Relaxed structures from a DFT study of F at the coincidence interface of Ru(0001) with Ti-terminated TiN(111)

They can include metastable forms and reference structures, such as a clean host or a free molecule. Learned potentials proposed many of the starting structures, and made any amorphous part.

A periodic cell (FN39Ru95Ti52), relaxed in r2SCAN with the first 42 atoms held:
187
Lattice="10.8172 0 0 -5.4086 9.368 0 5.4086 -3.1227 22.3658" pbc="T T T"
N 11.245 -1.65 18.346
N 12.058 1.209 18.323
N 4.123 1.935 18.346
N 9.988 3.342 18.346
N 8.332 -2.351 18.398
N 14.12 -0.964 18.357
N 6.186 -0.238 18.398
N 9.146 0.509 18.357
N 7.038 2.648 18.37
N 2.091 4.081 18.357
N 4.997 4.837 18.37
N 7.913 5.509 18.37
N 0.021 6.216 18.398
Ti 4.906 -1.505 19.528
Ti 7.875 -0.608 19.528
Ti 10.822 0.037 19.503
Ti 2.873 0.724 19.503
Ti 5.772 1.468 19.542
Ti 11.661 2.865 19.503
Ti 6.649 4.332 19.535
Ti 9.567 5.004 19.542
Ti 1.758 5.74 19.528
Ti 4.608 6.523 19.542
Ti 12.869 -2.195 19.551
Ti 8.705 2.208 19.551
Ti 3.782 3.613 19.551
Ru 5.323 3.512 21.736
Ru 8.022 3.593 21.736
Ru 6.603 5.89 21.736
Ru 10.685 -1.152 21.754
Ru 13.416 -1.059 21.762
Ru 3.972 1.2 21.754
Ru 6.758 1.179 21.762
Ru 9.415 1.167 21.762
Ru 12.058 1.209 21.77
Ru 2.526 3.518 21.762
Ru 10.7 3.578 21.754
Ru 3.865 5.813 21.762
Ru 9.325 6.002 21.762
Ru 8.022 -1.197 21.864
Ru 5.342 -1.083 21.864
Ru 1.175 5.907 21.864
Ru 5.28 0.406 1.532
Ru 7.976 0.435 1.531
Ru 3.954 2.76 1.549
Ru 6.641 2.766 1.534
Ru -0.083 5.105 1.534
Ru 2.616 5.129 1.533
Ru 5.301 5.122 1.522
Ru 8.012 5.104 1.521
Ru -1.455 7.426 1.534
Ru 1.242 7.455 1.506
Ru 3.937 7.481 1.535
Ru 2.591 0.399 1.585
Ru 10.685 0.445 1.586
Ru 1.269 2.78 1.587
Ru 9.359 2.78 1.552
Ru 6.639 7.451 1.552
Ru 5.308 1.976 3.649
Ru 7.997 1.991 3.647
Ru 6.652 4.329 3.645
Ru -2.812 6.661 3.644
Ru 2.594 6.678 3.648
Ru 5.287 6.669 3.647
Ru 1.234 -0.364 3.671
Ru 3.959 -0.375 3.654
Ru 6.646 -0.36 3.66
Ru 9.334 -0.352 3.653
Ru -0.111 2.001 3.671
Ru 2.611 1.984 3.672
Ru -1.455 4.34 3.661
Ru 1.257 4.347 3.656
Ru 3.957 4.332 3.657
Ru -0.1 6.669 3.652
Ru 2.601 0.411 5.787
Ru 5.306 0.43 5.83
Ru 7.997 0.441 5.823
Ru 10.698 0.431 5.789
Ru 1.259 2.779 5.791
Ru 3.978 2.762 5.819
Ru 6.658 2.774 5.828
Ru 9.345 2.783 5.816
Ru -0.108 5.113 5.828
Ru 2.613 5.109 5.823
Ru 5.309 5.097 5.827
Ru 7.995 5.105 5.824
Ru -1.463 7.44 5.816
Ru 3.941 7.446 5.817
Ru 6.641 7.432 5.808
Ru 1.246 7.454 5.827
Ru 3.941 -0.374 7.906
Ru 9.36 -0.354 7.898
Ru 12.04 -0.368 7.87
Ru 2.617 1.962 7.868
Ru 8.006 2.022 7.943
Ru 10.724 2.008 7.866
Ru 1.263 4.329 7.916
Ru -0.111 6.676 7.939
Ru 2.6 6.655 7.942
Ru 5.285 6.66 7.918
Ru 7.979 6.681 7.917
Ru 6.656 -0.337 7.964
Ru 5.358 1.984 7.958
Ru 3.973 4.297 7.953
Ru 6.664 4.294 7.985
Ru 9.344 4.344 7.959
Ru 2.558 0.37 9.959
Ru 8.068 0.399 10.048
Ru 10.695 0.488 9.952
Ru 1.327 2.747 9.959
Ru 5.248 0.302 10.114
Ru 3.958 2.652 10.053
Ru 9.552 2.845 10.089
Ru -0.035 5.149 10.072
Ru 2.613 5.078 10.085
Ru 5.28 5.102 10.1
Ru 8.006 5.191 10.078
Ru -1.502 7.434 10.074
Ru 1.255 7.454 10.063
Ru 3.889 7.501 10.063
Ru 6.551 7.478 10.065
F 6.988 2.679 11.315
Ti 5.768 1.421 12.248
Ti 6.607 4.42 12.247
Ti 5.01 -1.435 12.332
Ti 7.871 -0.733 12.32
Ti 10.827 -0.094 12.302
Ti 2.974 0.796 12.307
Ti 8.754 2.12 12.266
Ti 0.737 2.927 12.313
Ti 3.735 3.659 12.285
Ti 9.507 5.044 12.284
Ti 1.634 5.797 12.339
Ti 4.577 6.471 12.284
Ti 7.525 7.208 12.298
N 12.512 -0.464 13.44
N 10.389 1.647 13.437
N 2.462 2.446 13.438
N 5.389 3.155 13.448
N 9.555 -1.208 13.476
N 4.572 0.25 13.492
N 7.454 0.959 13.471
N 8.289 3.821 13.452
N 0.389 4.581 13.479
N 3.306 5.325 13.489
N 6.253 6.029 13.463
N -1.648 6.726 13.491
N 1.235 7.455 13.512
Ti 12.05 1.209 14.634
Ti 11.236 -1.678 14.669
Ti 3.327 -0.949 14.666
Ti 6.218 -0.237 14.682
Ti 9.144 0.481 14.667
Ti 4.139 1.944 14.674
Ti 7.045 2.647 14.658
Ti 9.975 3.363 14.675
Ti 2.071 4.096 14.667
Ti 4.978 4.838 14.672
Ti 7.911 5.529 14.681
Ti -0.004 6.242 14.684
Ti 2.904 6.99 14.682
N 12.898 -2.158 15.913
N 4.984 -1.438 15.938
N 7.89 -0.708 15.933
N 10.81 0.009 15.9
N 2.905 0.733 15.9
N 5.805 1.455 15.916
N 8.717 2.163 15.905
N 11.639 2.889 15.9
N 3.736 3.624 15.908
N 6.645 4.332 15.909
N 9.56 5.039 15.921
N 1.658 5.776 15.936
N 4.575 6.503 15.924
Ti 12.484 -0.47 17.149
Ti 6.65 -1.912 17.198
Ti 9.562 -1.187 17.165
Ti 4.564 0.247 17.169
Ti 7.469 0.972 17.158
Ti 10.389 1.68 17.151
Ti 2.481 2.418 17.152
Ti 5.386 3.139 17.153
Ti 8.312 3.831 17.152
Ti 0.409 4.568 17.167
Ti 3.329 5.3 17.16
Ti 6.247 6.021 17.155
Ti 9.148 6.721 17.161

A periodic cell (FN39Ru95Ti52), relaxed in r2SCAN with the first 42 atoms held:
187
Lattice="10.8172 0 0 -5.4086 9.368 0 5.4086 -3.1227 22.3658" pbc="T T T"
N 11.245 -1.65 18.346
N 12.058 1.209 18.323
N 4.123 1.935 18.346
N 9.988 3.342 18.346
N 8.332 -2.351 18.398
N 14.12 -0.964 18.357
N 6.186 -0.238 18.398
N 9.146 0.509 18.357
N 7.038 2.648 18.37
N 2.091 4.081 18.357
N 4.997 4.837 18.37
N 7.913 5.509 18.37
N 0.021 6.216 18.398
Ti 4.906 -1.505 19.528
Ti 7.875 -0.608 19.528
Ti 10.822 0.037 19.503
Ti 2.873 0.724 19.503
Ti 5.772 1.468 19.542
Ti 11.661 2.865 19.503
Ti 6.649 4.332 19.535
Ti 9.567 5.004 19.542
Ti 1.758 5.74 19.528
Ti 4.608 6.523 19.542
Ti 12.869 -2.195 19.551
Ti 8.705 2.208 19.551
Ti 3.782 3.613 19.551
Ru 5.323 3.512 21.736
Ru 8.022 3.593 21.736
Ru 6.603 5.89 21.736
Ru 10.685 -1.152 21.754
Ru 13.416 -1.059 21.762
Ru 3.972 1.2 21.754
Ru 6.758 1.179 21.762
Ru 9.415 1.167 21.762
Ru 12.058 1.209 21.77
Ru 2.526 3.518 21.762
Ru 10.7 3.578 21.754
Ru 3.865 5.813 21.762
Ru 9.325 6.002 21.762
Ru 8.022 -1.197 21.864
Ru 5.342 -1.083 21.864
Ru 1.175 5.907 21.864
Ru 5.274 0.405 1.533
Ru 7.972 0.437 1.533
Ru 6.636 2.765 1.521
Ru -0.087 5.106 1.532
Ru 2.607 5.13 1.535
Ru 5.296 5.123 1.523
Ru 8.008 5.104 1.524
Ru -1.462 7.427 1.534
Ru 1.237 7.453 1.506
Ru 3.932 7.482 1.535
Ru 2.586 0.4 1.586
Ru 10.679 0.446 1.584
Ru 1.262 2.782 1.587
Ru 3.948 2.761 1.551
Ru 9.354 2.781 1.563
Ru 6.634 7.452 1.552
Ru 6.639 -0.36 3.647
Ru 5.297 1.979 3.647
Ru 7.988 1.992 3.646
Ru -1.466 4.341 3.65
Ru 3.945 4.334 3.648
Ru -2.824 6.663 3.644
Ru -0.111 6.67 3.646
Ru 2.585 6.679 3.65
Ru 5.279 6.671 3.65
Ru 1.223 -0.363 3.675
Ru 3.946 -0.375 3.654
Ru 9.325 -0.35 3.663
Ru -0.121 2 3.672
Ru 2.598 1.987 3.672
Ru 1.246 4.348 3.668
Ru 6.643 4.33 3.657
Ru 2.588 0.418 5.792
Ru 5.295 0.423 5.815
Ru 7.984 0.443 5.825
Ru 10.681 0.44 5.798
Ru 1.231 2.776 5.798
Ru 3.959 2.768 5.81
Ru 6.651 2.772 5.825
Ru 9.337 2.787 5.817
Ru -0.129 5.113 5.825
Ru 2.588 5.108 5.826
Ru 5.291 5.105 5.824
Ru 7.992 5.108 5.833
Ru -1.478 7.443 5.818
Ru 6.625 7.433 5.811
Ru 1.234 7.453 5.819
Ru 3.929 7.453 5.823
Ru 3.931 -0.363 7.904
Ru 6.642 -0.353 7.932
Ru 12.027 -0.364 7.866
Ru 9.329 -0.335 7.931
Ru 2.607 1.971 7.871
Ru 5.309 1.977 7.92
Ru 8.037 2.024 7.947
Ru 10.684 2.037 7.905
Ru 1.227 4.317 7.941
Ru 3.941 4.308 7.93
Ru -0.134 6.688 7.933
Ru 2.582 6.661 7.942
Ru 5.263 6.657 7.933
Ru 7.959 6.689 7.924
Ru 6.644 4.332 7.978
Ru 9.325 4.32 7.975
Ru 10.685 0.498 9.95
Ru 2.534 0.38 9.955
Ru 1.387 2.718 9.997
Ru -0.083 5.246 10.027
Ru 5.282 0.365 10.059
Ru 7.999 0.46 10.099
Ru 3.983 2.65 10.058
Ru 6.655 2.767 10.077
Ru 2.563 5.086 10.083
Ru 5.25 5.082 10.094
Ru 7.909 5.224 10.105
Ru 1.227 7.445 10.052
Ru -1.502 7.468 10.084
Ru 3.865 7.504 10.072
Ru 6.515 7.501 10.066
F 9.897 3.313 11.306
Ti 8.642 2.037 12.168
Ti 5.019 -1.426 12.332
Ti 7.887 -0.76 12.322
Ti 10.825 -0.088 12.291
Ti 2.993 0.791 12.3
Ti 5.835 1.481 12.279
Ti 0.823 2.873 12.345
Ti 3.749 3.657 12.285
Ti 6.675 4.327 12.288
Ti 9.504 5.131 12.277
Ti 1.637 5.792 12.332
Ti 4.599 6.454 12.284
Ti 7.518 7.21 12.295
N 12.521 -0.464 13.436
N 10.377 1.651 13.419
N 8.314 3.82 13.439
N 9.562 -1.217 13.474
N 4.591 0.257 13.482
N 7.472 0.951 13.472
N 2.5 2.437 13.456
N 5.396 3.15 13.46
N 0.387 4.568 13.457
N 3.317 5.316 13.487
N 6.263 6.017 13.461
N -1.646 6.747 13.496
N 1.243 7.452 13.514
Ti 12.067 1.197 14.644
Ti 11.238 -1.671 14.671
Ti 3.337 -0.959 14.666
Ti 6.238 -0.228 14.676
Ti 9.148 0.488 14.651
Ti 4.145 1.942 14.668
Ti 7.058 2.643 14.669
Ti 9.961 3.359 14.654
Ti 2.079 4.096 14.675
Ti 4.992 4.83 14.674
Ti 7.908 5.537 14.68
Ti 0.007 6.246 14.688
Ti 2.91 6.982 14.684
N 12.901 -2.155 15.912
N 4.99 -1.436 15.935
N 7.897 -0.711 15.933
N 10.812 0.007 15.896
N 2.909 0.733 15.902
N 5.814 1.454 15.92
N 8.723 2.161 15.9
N 11.639 2.886 15.895
N 3.741 3.623 15.913
N 6.655 4.33 15.909
N 9.564 5.038 15.916
N 1.661 5.774 15.934
N 4.581 6.5 15.921
Ti 12.485 -0.47 17.149
Ti 10.392 1.679 17.147
Ti 6.648 -1.915 17.196
Ti 9.564 -1.186 17.165
Ti 4.566 0.248 17.167
Ti 7.474 0.97 17.159
Ti 2.483 2.419 17.155
Ti 5.391 3.138 17.154
Ti 8.317 3.832 17.151
Ti 0.412 4.566 17.166
Ti 3.329 5.302 17.16
Ti 6.25 6.02 17.154
Ti 9.149 6.72 17.162

A slab (FN39Ru96Ti52, net moment 7.1 μB), relaxed in r2SCAN with the first 42 atoms held:
188
Lattice="10.8172 0 0 -5.4086 9.368 0 0 0 33.02" pbc="T T F"
N 9.146 0.509 12.517
N 1.241 1.209 12.483
N 4.123 1.935 12.506
N 7.038 2.648 12.53
N -0.829 3.342 12.506
N 2.091 4.081 12.517
N 4.997 4.837 12.53
N -2.904 5.509 12.53
N 5.836 7.718 12.506
N -2.106 8.404 12.517
N 0.021 6.216 12.559
N 2.923 7.017 12.559
N 0.777 9.129 12.559
Ti 0.005 0.037 13.664
Ti 2.873 0.724 13.664
Ti 5.772 1.468 13.702
Ti 8.705 2.208 13.712
Ti 0.844 2.865 13.664
Ti 3.782 3.613 13.712
Ti 6.649 4.331 13.696
Ti -1.25 5.003 13.702
Ti 1.758 5.74 13.688
Ti 4.608 6.523 13.702
Ti -3.357 7.173 13.712
Ti -0.503 7.863 13.688
Ti 2.466 8.76 13.688
Ru 1.241 1.209 15.93
Ru 3.972 1.2 15.915
Ru 6.758 1.179 15.923
Ru 9.415 1.167 15.922
Ru 2.525 3.518 15.922
Ru 5.323 3.512 15.897
Ru -0.117 3.578 15.915
Ru 8.022 3.593 15.897
Ru 3.865 5.813 15.923
Ru 6.602 5.89 15.897
Ru -1.492 6.002 15.923
Ru 5.276 8.216 15.915
Ru -2.811 8.309 15.922
Ru 1.175 5.907 16.024
Ru 2.613 8.171 16.024
Ru -0.067 8.285 16.024
F 1.241 1.209 5.262
Ti 2.918 0.726 6.489
Ti 5.804 1.449 6.509
Ti 8.706 2.176 6.511
Ti 0.82 2.903 6.49
Ti 3.754 3.628 6.511
Ti 6.649 4.332 6.498
Ti -1.249 5.041 6.509
Ti 1.656 5.761 6.509
Ti 4.575 6.505 6.509
Ti -3.33 7.19 6.511
Ti -0.433 7.941 6.509
Ti 2.499 8.66 6.509
Ti 5.393 9.366 6.489
N 4.58 0.244 7.631
N 7.473 0.965 7.626
N -0.424 1.688 7.601
N 2.489 2.411 7.6
N 5.403 3.131 7.627
N 8.312 3.852 7.627
N 0.407 4.583 7.631
N 3.323 5.301 7.626
N 6.234 6.011 7.627
N -1.664 6.728 7.626
N 1.241 7.454 7.617
N 4.145 8.167 7.631
N -3.751 8.895 7.6
Ti 9.146 0.488 8.827
Ti 1.241 1.209 8.813
Ti 4.152 1.923 8.83
Ti 7.06 2.649 8.833
Ti -0.833 3.372 8.83
Ti 2.073 4.092 8.827
Ti 4.988 4.818 8.833
Ti -2.915 5.528 8.833
Ti -0.003 6.25 8.835
Ti 2.906 6.979 8.835
Ti 5.813 7.699 8.83
Ti -2.087 8.415 8.827
Ti 0.82 9.133 8.835
N 10.81 0.007 10.066
N 2.905 0.729 10.066
N 5.811 1.45 10.082
N 8.725 2.165 10.075
N 0.824 2.89 10.066
N 3.736 3.617 10.075
N 6.649 4.332 10.081
N -1.253 5.046 10.082
N 1.662 5.777 10.09
N 4.573 6.499 10.082
N -3.33 7.212 10.075
N -0.422 7.928 10.09
N 2.482 8.657 10.09
Ti 4.564 0.242 11.334
Ti 7.469 0.97 11.333
Ti -0.428 1.68 11.321
Ti 2.483 2.419 11.321
Ti 5.385 3.138 11.325
Ti 8.315 3.833 11.325
Ti 0.417 4.57 11.334
Ti 3.329 5.302 11.332
Ti 6.248 6.023 11.325
Ti -1.667 6.721 11.333
Ti 4.15 8.182 11.334
Ti -3.742 8.895 11.321
Ti 1.241 7.454 11.362
Ru -0.113 2.004 18.044
Ru 2.601 1.984 18.045
Ru 6.647 4.334 18.031
Ru -4.182 9.012 18.045
Ru 5.324 1.985 18.055
Ru 8.02 2.01 18.055
Ru 1.228 4.333 18.074
Ru 3.948 4.307 18.056
Ru -1.475 4.362 18.056
Ru 2.587 6.648 18.111
Ru -2.844 6.684 18.056
Ru -0.136 6.692 18.111
Ru 5.274 6.654 18.056
Ru -1.461 9.027 18.073
Ru 1.264 9.028 18.11
Ru 3.948 9.009 18.073
Ru 1.238 1.212 20.157
Ru 3.947 1.218 20.169
Ru 6.659 1.225 20.176
Ru 9.357 1.216 20.168
Ru 2.591 3.546 20.168
Ru 5.301 3.55 20.166
Ru -0.122 3.554 20.169
Ru 7.999 3.56 20.166
Ru -1.484 5.899 20.176
Ru 1.23 5.89 20.196
Ru 3.948 5.878 20.176
Ru 6.64 5.892 20.166
Ru -2.825 8.241 20.168
Ru -0.115 8.247 20.196
Ru 2.6 8.234 20.196
Ru 5.299 8.23 20.169
Ru -0.114 1.995 22.329
Ru 2.587 1.992 22.329
Ru 5.293 1.994 22.333
Ru 8.001 1.996 22.333
Ru -1.468 4.338 22.333
Ru 1.235 4.332 22.33
Ru 3.94 4.332 22.333
Ru 6.645 4.337 22.321
Ru -2.824 6.681 22.333
Ru -0.119 6.678 22.333
Ru 2.59 6.676 22.333
Ru 5.291 6.678 22.333
Ru -4.174 9.023 22.329
Ru -1.472 9.023 22.33
Ru 1.237 9.023 22.333
Ru 3.944 9.022 22.331
Ru 1.236 1.214 24.471
Ru 3.939 1.215 24.47
Ru 6.644 1.216 24.467
Ru 9.35 1.214 24.469
Ru -0.117 3.555 24.47
Ru 2.587 3.556 24.469
Ru 5.293 3.557 24.468
Ru 7.995 3.556 24.468
Ru -1.47 5.897 24.467
Ru 1.235 5.897 24.472
Ru 3.941 5.897 24.467
Ru 6.644 5.897 24.468
Ru -2.821 8.241 24.469
Ru -0.117 8.241 24.472
Ru 2.589 8.24 24.472
Ru 5.293 8.24 24.47
Ru -0.117 1.995 26.514
Ru 2.59 1.997 26.514
Ru 5.294 1.998 26.515
Ru 7.997 1.997 26.515
Ru -1.47 4.337 26.515
Ru 1.235 4.338 26.513
Ru 3.942 4.338 26.515
Ru 6.645 4.338 26.514
Ru -2.82 6.679 26.515
Ru -0.117 6.681 26.513
Ru 2.587 6.678 26.513
Ru 5.295 6.678 26.515
Ru -4.171 9.02 26.514
Ru -1.467 9.022 26.513
Ru 1.239 9.022 26.513
Ru 3.941 9.021 26.513

A slab (FN39Ru96Ti52, net moment 7.2 μB), relaxed in r2SCAN with the first 42 atoms held:
188
Lattice="10.8172 0 0 -5.4086 9.368 0 0 0 33.02" pbc="T T F"
N 9.146 0.509 12.517
N 1.241 1.209 12.483
N 4.123 1.935 12.506
N 7.038 2.648 12.53
N -0.829 3.342 12.506
N 2.091 4.081 12.517
N 4.997 4.837 12.53
N -2.904 5.509 12.53
N 5.836 7.718 12.506
N -2.106 8.404 12.517
N 0.021 6.216 12.559
N 2.923 7.017 12.559
N 0.777 9.129 12.559
Ti 0.005 0.037 13.664
Ti 2.873 0.724 13.664
Ti 5.772 1.468 13.702
Ti 8.705 2.208 13.712
Ti 0.844 2.865 13.664
Ti 3.782 3.613 13.712
Ti 6.649 4.331 13.696
Ti -1.25 5.003 13.702
Ti 1.758 5.74 13.688
Ti 4.608 6.523 13.702
Ti -3.357 7.173 13.712
Ti -0.503 7.863 13.688
Ti 2.466 8.76 13.688
Ru 1.241 1.209 15.93
Ru 3.972 1.2 15.915
Ru 6.758 1.179 15.923
Ru 9.415 1.167 15.922
Ru 2.525 3.518 15.922
Ru 5.323 3.512 15.897
Ru -0.117 3.578 15.915
Ru 8.022 3.593 15.897
Ru 3.865 5.813 15.923
Ru 6.602 5.89 15.897
Ru -1.492 6.002 15.923
Ru 5.276 8.216 15.915
Ru -2.811 8.309 15.922
Ru 1.175 5.907 16.024
Ru 2.613 8.171 16.024
Ru -0.067 8.285 16.024
F 5.401 3.129 5.169
Ti 10.809 0.005 6.505
Ti 2.9 0.723 6.513
Ti 5.808 1.486 6.471
Ti 8.737 2.166 6.512
Ti 0.847 2.897 6.506
Ti 3.774 3.603 6.47
Ti 6.622 4.305 6.468
Ti -1.274 5.045 6.504
Ti 1.672 5.763 6.509
Ti 4.566 6.502 6.513
Ti -3.343 7.189 6.506
Ti -0.421 7.954 6.509
Ti 2.471 8.672 6.511
N 4.571 0.252 7.62
N 7.472 0.973 7.621
N -0.419 1.692 7.614
N 2.498 2.414 7.616
N 8.308 3.848 7.616
N 0.41 4.574 7.616
N 3.326 5.292 7.62
N 6.234 6.005 7.618
N -1.667 6.729 7.616
N 1.239 7.453 7.619
N 4.147 8.179 7.619
N -3.751 8.887 7.614
N 5.4 3.132 7.688
Ti 9.146 0.492 8.828
Ti 1.239 1.205 8.82
Ti 4.146 1.918 8.835
Ti 7.074 2.647 8.834
Ti -0.831 3.37 8.829
Ti 2.082 4.094 8.824
Ti 4.982 4.827 8.835
Ti -2.919 5.525 8.825
Ti -0.004 6.252 8.832
Ti 2.902 6.984 8.836
Ti 5.814 7.698 8.829
Ti -2.093 8.405 8.828
Ti 0.819 9.137 8.833
N 10.809 0.006 10.069
N 2.906 0.726 10.069
N 5.812 1.45 10.081
N 8.724 2.167 10.075
N 0.825 2.893 10.068
N 3.738 3.619 10.075
N 6.649 4.331 10.078
N -1.254 5.047 10.079
N 1.66 5.777 10.087
N 4.571 6.499 10.082
N -3.329 7.207 10.073
N -0.422 7.93 10.087
N 2.482 8.656 10.088
Ti 4.564 0.241 11.336
Ti 7.466 0.968 11.334
Ti -0.43 1.681 11.323
Ti 2.482 2.421 11.324
Ti 5.387 3.138 11.323
Ti 8.315 3.836 11.326
Ti 0.415 4.571 11.334
Ti 3.328 5.304 11.334
Ti 6.249 6.022 11.326
Ti -1.664 6.72 11.333
Ti 4.151 8.181 11.334
Ti -3.741 8.896 11.323
Ti 1.24 7.453 11.361
Ru -0.113 2.003 18.044
Ru 2.601 1.983 18.045
Ru 6.647 4.332 18.031
Ru -4.181 9.01 18.045
Ru 5.324 1.984 18.056
Ru 8.02 2.008 18.055
Ru 1.228 4.332 18.074
Ru 3.948 4.305 18.056
Ru -1.475 4.361 18.056
Ru 2.587 6.647 18.111
Ru -2.844 6.682 18.056
Ru -0.136 6.691 18.111
Ru 5.274 6.652 18.056
Ru -1.461 9.025 18.073
Ru 1.264 9.026 18.11
Ru 3.949 9.007 18.073
Ru 1.239 1.209 20.157
Ru 3.947 1.216 20.169
Ru 6.659 1.222 20.175
Ru 9.357 1.214 20.168
Ru 2.592 3.543 20.168
Ru 5.301 3.547 20.166
Ru -0.122 3.551 20.169
Ru 7.999 3.557 20.166
Ru -1.484 5.896 20.176
Ru 1.231 5.887 20.196
Ru 3.949 5.875 20.176
Ru 6.641 5.889 20.166
Ru -2.825 8.238 20.168
Ru -0.115 8.245 20.196
Ru 2.6 8.231 20.196
Ru 5.299 8.228 20.169
Ru -0.113 1.991 22.329
Ru 2.588 1.988 22.329
Ru 5.294 1.99 22.333
Ru 8.002 1.992 22.333
Ru -1.468 4.334 22.333
Ru 1.236 4.329 22.33
Ru 3.94 4.328 22.333
Ru 6.645 4.333 22.321
Ru -2.824 6.678 22.333
Ru -0.118 6.674 22.333
Ru 2.59 6.672 22.333
Ru 5.292 6.674 22.333
Ru -4.174 9.019 22.329
Ru -1.471 9.019 22.33
Ru 1.238 9.019 22.333
Ru 3.945 9.018 22.33
Ru 1.236 1.209 24.47
Ru 3.94 1.21 24.47
Ru 6.645 1.211 24.467
Ru 9.35 1.209 24.469
Ru -0.117 3.55 24.47
Ru 2.588 3.551 24.469
Ru 5.294 3.552 24.468
Ru 7.996 3.552 24.468
Ru -1.47 5.893 24.467
Ru 1.236 5.892 24.472
Ru 3.942 5.893 24.467
Ru 6.645 5.892 24.468
Ru -2.82 8.237 24.469
Ru -0.117 8.236 24.472
Ru 2.589 8.236 24.472
Ru 5.294 8.236 24.47
Ru -0.117 1.99 26.514
Ru 2.59 1.992 26.514
Ru 5.295 1.993 26.515
Ru 7.998 1.992 26.515
Ru -1.47 4.332 26.515
Ru 1.236 4.333 26.513
Ru 3.943 4.332 26.515
Ru 6.646 4.333 26.514
Ru -2.82 6.674 26.515
Ru -0.116 6.676 26.513
Ru 2.588 6.673 26.513
Ru 5.296 6.673 26.515
Ru -4.17 9.015 26.514
Ru -1.466 9.017 26.513
Ru 1.24 9.016 26.513
Ru 3.942 9.016 26.513
